Monoclinic Li2MgCd3Sc2Te8 from first principles

Li2MgCd3Sc2Te8 was modelled from LiCd2InTe4 (I-42m; itself a constructed crystal) by replacing In by Sc, then replacing 25% of the Cd by Mg in an ordered pattern.

Method
We optimised the atoms and lattice with plane-wave PBEsol in VASP, keeping the symmetry. We then ran the hybrid HSE06 (VASP) on the result. For comparison we relaxed it with the machine-learned potential PET-OMat-S.

Computing times, on virtual CPUs of a shared Intel Xeon server
Method | k-points | One run
PBEsol (VASP) | 4×4×3 | not given
r2SCAN (GPAW) | 4×4×3 | 26 min on 8 CPUs
r2SCANh (VASP) | 2×2×2 | not given
HSE06 (VASP) | 2×2×2 | not given
PET-OMat-S | n/a | under 1 s on 1 CPU
One run is the wall time to compute the 16-atom cell from scratch, at fixed geometry with those k-points, plus any analysis of its bands, orbitals and charges, which differs between methods.

Spin-orbit coupling is left out of the properties listed below, though the crystal holds Te.

Structure
The crystal is monoclinic (C2). Its primitive cell in POSCAR format:
Li2MgCd3Sc2Te8
1.0
3.2268 3.2268 -6.3875
3.2268 3.2268 6.3875
6.4552 -6.455 0
Li Mg Cd Sc Te
2 1 3 2 8
Direct
0.9978 0.9978 0.0017
0.5022 0.5022 0.4983
0.0005 0.4995 0.25
0.4995 0.0005 0.75
0.0004 0.4996 0.75
0.4996 0.0004 0.25
0.5009 0.5009 0.9996
0.9991 0.9991 0.5004
0.3799 0.621 0.7468
0.8795 0.1234 0.2492
0.874 0.6287 0.0019
0.3725 0.1327 0.5
0.3766 0.6205 0.2508
0.879 0.1201 0.7532
0.3673 0.1275 0
0.8713 0.626 0.4981

Properties
Method | Band gap (eV) | Formation energy (eV/atom) | Volume per atom (Å³) | Bulk modulus (GPa)
PBEsol | 1.65 | −0.714 | 33.26 | n/a
HSE06 | 2.58 | n/a | n/a | n/a
PET-OMat-S | n/a | −0.794 | 34.97 | 28

In PBEsol the gap is nearly direct in this ordered cell; the valence edge is mainly Te p; the conduction edge is mainly Sc d.

Stability
At 0 K, PET-OMat-S finds no imaginary vibration in a supercell of 64 atoms.